Relaxed structures from a DFT study of these cases:
- the N-O pair (interstitial N and interstitial O) in Mo (Im-3m); 108-site supercell
- interstitial N in Mo (Im-3m); 108-site supercell
- interstitial O in Mo (Im-3m); 108-site supercell

They can include metastable forms, forms that only their symmetry keeps from distorting, and reference structures, such as a clean host or a free molecule. Many lattices were held, and may come from another functional. Learned potentials proposed many of the starting structures, and made any amorphous part.

A supercell with interstitial N and interstitial O (108 Mo, 1 N and 1 O atoms), relaxed in r2SCAN:
110
Lattice="0 -9.4647 -9.4647 9.4647 -9.4647 0 -9.4647 -9.4647 0" pbc="T T T"
Mo 0.003 -22.079 -9.463
Mo 3.157 -18.937 -9.451
Mo 3.157 -15.767 -9.451
Mo 0.003 -12.625 -9.463
Mo -3.159 -18.934 -9.443
Mo 0.003 -18.934 -9.43
Mo -3.159 -15.77 -9.443
Mo 0.003 -15.77 -9.43
Mo 7.862 -17.352 -8.242
Mo -7.835 -17.352 -8.149
Mo 1.578 -23.656 -7.89
Mo -1.592 -23.639 -7.919
Mo -4.741 -20.509 -7.878
Mo -1.582 -20.511 -7.878
Mo 1.583 -20.51 -7.878
Mo 4.735 -20.51 -7.881
Mo -4.737 -17.352 -7.882
Mo -1.576 -17.352 -7.855
Mo 1.588 -17.352 -7.862
Mo 4.733 -17.352 -7.906
Mo -4.741 -14.195 -7.878
Mo -1.582 -14.193 -7.878
Mo 1.583 -14.194 -7.878
Mo 4.735 -14.194 -7.881
Mo -1.592 -11.065 -7.919
Mo 1.578 -11.048 -7.89
Mo -0.105 -25.1 -6.31
Mo -0.005 -22.065 -6.31
Mo 3.151 -22.076 -6.31
Mo -6.275 -18.958 -6.31
Mo -3.156 -18.929 -6.31
Mo 0.007 -18.928 -6.31
Mo 3.173 -18.928 -6.31
Mo 6.327 -18.91 -6.31
Mo -3.156 -15.774 -6.31
Mo 0.007 -15.776 -6.31
Mo 3.173 -15.776 -6.31
Mo 6.327 -15.793 -6.31
Mo -6.275 -15.746 -6.31
Mo -3.158 -12.613 -6.31
Mo -0.005 -12.639 -6.31
Mo 3.151 -12.628 -6.31
Mo 6.306 -12.626 -6.31
Mo -0.105 -9.604 -6.31
N -1.56 -7.887 -6.31
O 0.963 -7.887 -6.31
Mo -1.576 -17.352 -4.764
Mo 1.588 -17.352 -4.757
Mo -1.582 -20.511 -4.741
Mo 1.583 -20.51 -4.741
Mo -4.737 -17.352 -4.738
Mo 4.733 -17.352 -4.713
Mo -7.887 -14.191 -4.73
Mo -4.741 -14.195 -4.742
Mo -1.582 -14.193 -4.741
Mo 1.583 -14.194 -4.741
Mo 4.735 -14.194 -4.739
Mo 7.872 -14.174 -4.701
Mo -1.592 -11.065 -4.701
Mo -4.73 -11.045 -4.739
Mo 1.578 -11.048 -4.73
Mo 4.724 -11.044 -4.742
Mo 1.63 -7.887 -4.471
Mo -1.603 -7.887 -4.378
Mo 0.003 -22.079 -3.156
Mo -3.159 -18.934 -3.176
Mo 0.003 -18.934 -3.19
Mo 3.157 -18.937 -3.169
Mo -3.159 -15.77 -3.176
Mo 0.003 -15.77 -3.19
Mo 3.157 -15.767 -3.169
Mo -6.309 -12.62 -3.153
Mo 0.003 -12.625 -3.156
Mo 3.156 -12.619 -3.153
Mo -3.164 -12.626 -3.149
Mo 6.3 -12.613 -3.149
Mo -3.178 -9.487 -3.105
Mo 0.015 -9.495 -3.092
Mo 3.172 -9.478 -3.12
Mo -3.178 -6.287 -3.105
Mo 0.015 -6.28 -3.092
Mo 3.172 -6.296 -3.12
Mo -1.573 -17.352 -1.699
Mo 1.586 -17.352 -1.668
Mo -4.731 -14.181 -1.583
Mo -1.577 -14.188 -1.601
Mo 1.588 -14.187 -1.595
Mo 4.733 -14.181 -1.572
Mo -7.877 -11.052 -1.595
Mo -4.731 -11.058 -1.572
Mo -1.577 -11.051 -1.554
Mo 1.588 -11.052 -1.56
Mo 4.733 -11.058 -1.583
Mo 7.888 -11.051 -1.601
Mo -4.732 -7.887 -1.568
Mo 4.733 -7.887 -1.586
Mo -1.577 -4.724 -1.554
Mo 1.588 -4.722 -1.56
Mo -1.573 -7.887 -1.456
Mo 1.586 -7.887 -1.487
Mo 0.015 -18.959 -0.063
Mo 0.015 -15.745 -0.063
Mo -3.178 -15.752 -0.049
Mo 3.172 -15.761 -0.035
Mo -6.309 -12.619 -0.002
Mo -3.164 -12.613 -0.006
Mo 3.156 -12.62 -0.002
Mo 6.3 -12.626 -0.006
Mo -6.292 -9.478 -0.035
Mo 6.287 -9.487 -0.049

A supercell with interstitial N and interstitial O (108 Mo, 1 N and 1 O atoms), relaxed in r2SCAN:
110
Lattice="0 -9.4647 -9.4647 9.4647 -9.4647 0 -9.4647 -9.4647 0" pbc="T T T"
Mo 3.153 -25.234 -9.46
Mo -6.316 -18.937 -9.457
Mo 3.161 -18.937 -9.457
Mo 3.157 -15.769 -9.46
Mo -3.167 -18.934 -9.435
Mo 0.012 -18.934 -9.435
Mo -3.163 -15.771 -9.435
Mo 0.008 -15.771 -9.435
Mo 7.887 -17.36 -8.222
Mo 1.574 -23.666 -7.888
Mo -1.577 -23.641 -7.935
Mo -4.753 -20.503 -7.888
Mo -1.577 -20.49 -7.887
Mo 1.598 -20.503 -7.888
Mo 4.741 -20.496 -7.884
Mo -7.889 -17.344 -7.902
Mo -4.748 -17.348 -7.877
Mo -1.577 -17.341 -7.861
Mo 1.593 -17.348 -7.877
Mo 4.734 -17.344 -7.902
Mo -4.741 -14.19 -7.882
Mo -1.577 -14.188 -7.882
Mo 1.586 -14.19 -7.882
Mo 4.736 -14.201 -7.888
Mo -1.577 -11.041 -7.907
Mo 1.569 -11.031 -7.884
Mo 0.01 -25.254 -6.381
Mo 6.3 -15.789 -6.381
Mo 3.155 -22.082 -6.313
Mo -3.17 -22.047 -6.339
Mo 0.015 -22.047 -6.339
Mo -3.167 -18.915 -6.313
Mo 0.012 -18.915 -6.313
Mo 3.178 -18.923 -6.308
N 7.887 -17.227 -6.274
Mo -6.315 -15.773 -6.304
Mo -3.162 -15.763 -6.309
Mo 0.007 -15.763 -6.309
Mo 3.16 -15.773 -6.304
Mo -3.155 -12.612 -6.314
Mo 0 -12.612 -6.314
Mo 3.155 -12.617 -6.313
Mo 3.132 -9.458 -6.308
Mo -3.13 -9.44 -6.309
Mo -0.025 -9.44 -6.309
Mo -1.577 -17.331 -4.763
Mo 7.887 -13.933 -4.815
Mo 1.586 -20.501 -4.738
Mo -1.577 -20.431 -4.742
Mo 4.734 -17.366 -4.702
Mo -4.743 -17.347 -4.737
Mo 1.588 -17.347 -4.737
Mo -7.887 -14.196 -4.746
Mo -4.739 -14.196 -4.737
Mo -1.577 -14.208 -4.744
Mo 1.584 -14.196 -4.737
Mo 4.732 -14.196 -4.746
Mo -4.734 -11.052 -4.741
Mo -1.577 -11.122 -4.725
Mo 1.579 -11.052 -4.741
Mo 4.724 -11.036 -4.738
Mo 1.576 -7.901 -4.702
Mo -1.577 -8.227 -4.359
O -1.577 -6.282 -4.147
Mo 0.009 -22.071 -3.164
Mo -3.159 -18.923 -3.178
Mo 0.004 -18.923 -3.178
Mo 3.144 -18.934 -3.155
Mo -6.298 -15.772 -3.155
Mo -3.158 -15.772 -3.181
Mo 0.003 -15.772 -3.181
Mo 3.143 -15.772 -3.155
Mo -6.312 -12.621 -3.155
Mo -3.164 -12.64 -3.156
Mo 0.009 -12.64 -3.156
Mo 3.157 -12.621 -3.155
Mo 6.301 -12.606 -3.164
Mo 3.166 -9.469 -3.155
Mo 6.198 -15.776 -3.065
Mo -3.218 -9.543 -3.065
Mo 0.063 -9.543 -3.065
Mo 0.111 -6.312 -3.065
Mo -1.577 -17.349 -1.689
Mo 1.584 -17.353 -1.593
Mo -4.744 -14.194 -1.584
Mo -1.577 -14.198 -1.606
Mo 1.589 -14.194 -1.584
Mo 4.718 -14.189 -1.563
Mo -7.885 -11.051 -1.582
Mo -4.763 -11.066 -1.554
Mo 1.608 -11.066 -1.554
Mo 4.73 -11.051 -1.582
Mo 7.887 -11.033 -1.599
Mo 4.726 -7.889 -1.593
Mo 1.592 -4.724 -1.563
Mo -1.577 -11.072 -1.548
Mo -4.761 -7.891 -1.536
Mo 1.606 -7.891 -1.536
Mo -1.577 -4.703 -1.526
Mo -1.577 -7.91 -1.442
Mo -3.169 -15.752 -0.056
Mo 0.014 -15.752 -0.056
Mo 0.017 -18.946 -0.049
Mo -6.308 -12.613 0
Mo -3.16 -12.615 -0.003
Mo 0.005 -12.615 -0.003
Mo 3.153 -12.613 0
Mo 6.306 -12.617 0
Mo 6.293 -9.481 -0.049
Mo 0.004 -3.152 0

A supercell with interstitial N and interstitial O (108 Mo, 1 N and 1 O atoms), relaxed in r2SCAN:
110
Lattice="0 -9.4647 -9.4647 9.4647 -9.4647 0 -9.4647 -9.4647 0" pbc="T T T"
Mo -0.005 -22.09 -9.454
Mo 3.147 -22.077 -9.462
Mo -6.315 -18.941 -9.461
Mo 3.161 -18.924 -9.454
Mo -6.312 -15.769 -9.454
Mo -3.161 -12.618 -9.454
Mo 0.012 -12.615 -9.461
Mo 3.156 -12.621 -9.462
Mo -3.159 -18.939 -9.434
Mo 0.013 -18.942 -9.437
Mo -3.16 -15.769 -9.407
Mo 0.01 -15.771 -9.434
Mo 7.945 -17.41 -8.291
Mo 1.565 -23.669 -7.882
Mo -1.578 -23.645 -7.911
Mo -4.739 -20.513 -7.881
Mo -1.58 -20.52 -7.878
Mo 1.583 -20.512 -7.883
Mo 4.74 -20.494 -7.882
Mo -4.746 -17.353 -7.877
Mo -1.575 -17.354 -7.859
Mo 4.716 -17.352 -7.911
Mo -7.883 -17.348 -7.912
Mo 1.59 -17.35 -7.878
O 6.165 -15.63 -7.868
Mo -4.744 -14.185 -7.88
Mo -1.577 -14.183 -7.877
Mo 1.583 -14.191 -7.881
Mo 4.709 -14.174 -7.877
Mo -1.581 -11.047 -7.912
Mo 1.573 -11.038 -7.882
Mo -0.013 -22.107 -6.319
Mo 3.147 -22.076 -6.308
Mo -3.163 -18.94 -6.318
Mo 0.013 -18.942 -6.316
Mo 3.177 -18.917 -6.319
Mo 6.339 -18.89 -6.311
N 7.875 -17.34 -6.335
Mo -6.336 -15.773 -6.318
Mo -3.164 -15.766 -6.335
Mo 0.01 -15.766 -6.318
Mo 3.153 -15.773 -6.278
Mo 9.425 -15.803 -6.311
Mo -3.157 -12.594 -6.318
Mo 0 -12.593 -6.312
Mo 3.15 -12.614 -6.309
Mo 6.308 -12.618 -6.278
Mo 3.129 -9.464 -6.312
Mo -0.039 -9.426 -6.305
Mo 6.352 -15.817 -5.929
Mo -4.747 -17.355 -4.762
Mo -1.573 -17.356 -4.789
Mo -4.743 -14.186 -4.758
Mo -1.574 -14.182 -4.762
Mo -1.574 -20.514 -4.745
Mo 1.583 -20.512 -4.737
Mo 1.585 -17.356 -4.745
Mo 4.716 -17.365 -4.66
Mo -7.895 -14.199 -4.738
Mo 1.58 -14.185 -4.738
Mo 4.722 -14.186 -4.691
Mo 7.901 -14.181 -4.66
Mo -4.73 -11.035 -4.738
Mo -1.577 -11.036 -4.707
Mo 1.567 -11.032 -4.733
Mo 4.72 -11.045 -4.738
Mo 1.571 -7.888 -4.707
Mo -1.572 -7.893 -4.368
Mo -3.157 -15.773 -3.287
Mo -3.16 -18.941 -3.201
Mo 0.019 -18.949 -3.19
Mo -6.311 -15.767 -3.178
Mo 0.012 -15.769 -3.201
Mo -9.454 -12.615 -3.152
Mo -6.316 -12.613 -3.153
Mo -3.162 -12.618 -3.178
Mo 0.007 -12.612 -3.162
Mo -6.315 -9.475 -3.152
Mo 3.147 -9.472 -3.162
Mo 3.149 -15.769 -3.131
Mo 3.15 -12.615 -3.148
Mo 6.304 -12.613 -3.131
Mo -3.176 -9.487 -3.09
Mo 0.028 -9.493 -3.098
Mo 0.022 -6.289 -3.09
Mo -3.175 -6.29 -2.987
Mo -1.561 -17.368 -1.754
Mo 1.587 -17.357 -1.607
Mo -4.744 -14.186 -1.615
Mo -1.56 -14.185 -1.638
Mo 1.583 -14.187 -1.585
Mo -7.87 -11.059 -1.6
Mo -4.738 -11.053 -1.567
Mo 7.892 -11.052 -1.607
Mo -1.574 -11.049 -1.552
Mo 1.583 -11.048 -1.575
Mo 4.722 -11.048 -1.585
Mo 1.584 -7.891 -1.552
Mo 4.72 -7.905 -1.638
Mo 1.588 -4.727 -1.567
Mo 4.718 -14.183 -1.542
Mo -4.742 -7.893 -1.533
Mo -1.572 -4.723 -1.533
Mo -1.574 -7.891 -1.447
Mo -3.123 -15.806 -0.352
Mo 0.029 -15.755 -0.07
Mo 6.291 -9.494 -0.07
Mo 0.018 -18.947 -0.048
Mo -3.16 -12.612 -0.023
Mo 3.148 -6.305 -0.023

A supercell with interstitial N and interstitial O (108 Mo, 1 N and 1 O atoms), relaxed in r2SCAN:
110
Lattice="0 -9.4647 -9.4647 9.4647 -9.4647 0 -9.4647 -9.4647 0" pbc="T T T"
Mo 3.155 -25.224 -9.459
Mo 3.163 -22.065 -9.463
Mo 0.007 -21.98 -9.458
Mo -6.31 -18.944 -9.459
Mo 3.157 -18.927 -9.463
Mo 3.157 -15.777 -9.463
Mo 0.007 -12.724 -9.458
Mo 3.163 -12.639 -9.463
Mo 0.05 -24.908 -9.444
Mo -3.163 -18.925 -9.446
Mo 0.003 -18.907 -9.44
Mo -3.163 -15.779 -9.446
Mo 0.003 -15.796 -9.44
Mo 0.05 -9.796 -9.444
Mo 7.94 -17.352 -8.294
Mo -1.583 -23.611 -7.893
Mo 1.593 -23.615 -7.862
Mo -4.737 -20.513 -7.881
Mo -1.582 -20.495 -7.874
Mo 1.588 -20.492 -7.875
Mo 4.739 -20.503 -7.882
Mo -7.833 -17.352 -7.855
Mo -4.735 -17.352 -7.884
Mo -1.583 -17.352 -7.86
Mo 1.59 -17.352 -7.875
Mo 4.738 -17.352 -7.925
Mo -4.737 -14.191 -7.881
Mo -1.582 -14.209 -7.874
Mo 1.588 -14.212 -7.875
Mo 4.739 -14.2 -7.882
Mo -1.583 -11.093 -7.893
Mo 1.593 -11.089 -7.862
N 7.853 -17.352 -6.373
Mo -0.001 -22.083 -6.3
Mo -3.167 -18.934 -6.309
Mo 0.008 -18.929 -6.305
Mo 3.182 -18.922 -6.305
Mo 6.345 -18.892 -6.325
Mo -6.328 -15.781 -6.309
Mo -3.167 -15.77 -6.309
Mo 0.008 -15.775 -6.305
Mo 3.182 -15.782 -6.305
Mo 6.345 -15.811 -6.325
Mo -6.299 -12.611 -6.296
Mo -3.158 -12.607 -6.302
Mo -0.001 -12.621 -6.3
Mo 3.165 -12.628 -6.296
Mo 6.307 -12.632 -6.302
Mo 3.137 -9.458 -6.309
Mo -0.025 -9.443 -6.307
Mo -0.025 -6.331 -6.307
Mo -1.583 -17.352 -4.77
Mo -1.58 -20.517 -4.742
Mo 1.585 -20.509 -4.736
Mo -4.746 -17.352 -4.746
Mo 1.579 -17.352 -4.736
Mo 4.73 -17.352 -4.712
Mo -7.892 -14.2 -4.733
Mo -4.741 -14.182 -4.743
Mo -1.58 -14.187 -4.742
Mo 1.585 -14.195 -4.736
Mo 4.734 -14.199 -4.741
Mo 7.884 -14.196 -4.711
Mo 4.723 -11.057 -4.743
Mo -4.731 -11.04 -4.741
Mo -1.581 -11.043 -4.711
Mo 1.573 -11.04 -4.733
Mo 1.57 -7.887 -4.707
Mo -1.574 -7.887 -4.416
Mo 0.003 -18.965 -3.197
Mo 3.148 -18.926 -3.153
Mo -6.309 -15.772 -3.159
Mo -3.176 -15.76 -3.192
Mo 3.148 -15.778 -3.153
Mo 0.003 -15.738 -3.197
Mo -6.306 -12.622 -3.155
Mo -3.164 -12.617 -3.159
Mo 0 -12.6 -3.156
Mo 3.159 -12.617 -3.155
Mo 6.301 -12.622 -3.159
Mo 3.156 -9.467 -3.159
Mo 6.289 -9.48 -3.192
Mo 0 -3.174 -3.156
Mo 6.284 -15.759 -3.119
Mo -3.181 -9.48 -3.119
Mo 0.016 -9.475 -3.107
Mo 0.016 -6.299 -3.107
Mo -1.688 -17.352 -1.761
Mo 1.612 -17.352 -1.613
Mo -4.744 -14.187 -1.586
Mo -1.589 -14.161 -1.606
Mo 4.723 -14.191 -1.574
Mo 1.599 -14.147 -1.595
Mo -7.866 -11.092 -1.595
Mo 4.72 -11.052 -1.586
Mo 7.876 -11.079 -1.606
Mo -4.742 -11.048 -1.574
Mo -1.583 -11.028 -1.559
Mo 1.587 -11.028 -1.572
Mo -4.739 -7.887 -1.553
Mo 1.579 -7.887 -1.557
Mo 4.709 -7.887 -1.604
Mo -1.583 -4.746 -1.559
Mo 1.587 -4.746 -1.572
Mo -1.582 -7.887 -1.476
O -0.183 -17.352 -0.417
Mo -3.183 -15.727 -0.044
Mo -3.16 -12.599 0
Mo 6.282 -9.513 -0.044
Mo -3.16 -3.175 0
